Relaxed structures from a DFT study of a stack of MoS2, WS2 and MoS2 (bottom to top) in AbA CaC AbA stacking; sites lettered from the bottom, anions in capitals, strained to a common lattice

They can include metastable forms, forms that only their symmetry keeps from distorting, and reference structures, such as a clean host or a free molecule. Many lattices were held, and may come from another functional.

A free-standing sheet (2 Mo, 6 S and 1 W atoms), relaxed in r2SCAN+rVV10:
9
Lattice="2.747 -1.586 0 2.747 1.586 0 0 0 30" pbc="T T F"
S 0 0 7.205
Mo 1.831 0 8.763
S 0 0 10.321
S 3.663 0 13.435
W 0 0 15
S 3.663 0 16.565
S 0 0 19.679
Mo 1.831 0 21.237
S 0 0 22.795

A free-standing sheet (2 Mo, 6 S and 1 W atoms), relaxed in rev-vdW-DF2:
9
Lattice="2.7415 -1.5828 0 2.7415 1.5828 0 0 0 30" pbc="T T F"
S 0 0 7.243
Mo 1.828 0 8.814
S 0 0 10.385
S 3.655 0 13.419
W 0 0 15
S 3.655 0 16.581
S 0 0 19.615
Mo 1.828 0 21.186
S 0 0 22.757

A free-standing sheet (2 Mo, 6 S and 1 W atoms), relaxed in optB86b-vdW:
9
Lattice="2.7398 -1.5818 0 2.7398 1.5818 0 0 0 30" pbc="T T F"
S 0 0 7.222
Mo 1.827 0 8.793
S 0 0 10.365
S 3.653 0 13.418
W 0 0 15
S 3.653 0 16.582
S 0 0 19.635
Mo 1.827 0 21.207
S 0 0 22.778

A free-standing sheet (2 Mo, 6 S and 1 W atoms), relaxed in LDA:
9
Lattice="2.7055 -1.562 0 2.7055 1.562 0 0 0 30" pbc="T T F"
S 0 0 7.402
Mo 1.804 0 8.958
S 0 0 10.515
S 3.607 0 13.431
W 0 0 15
S 3.607 0 16.569
S 0 0 19.485
Mo 1.804 0 21.042
S 0 0 22.598
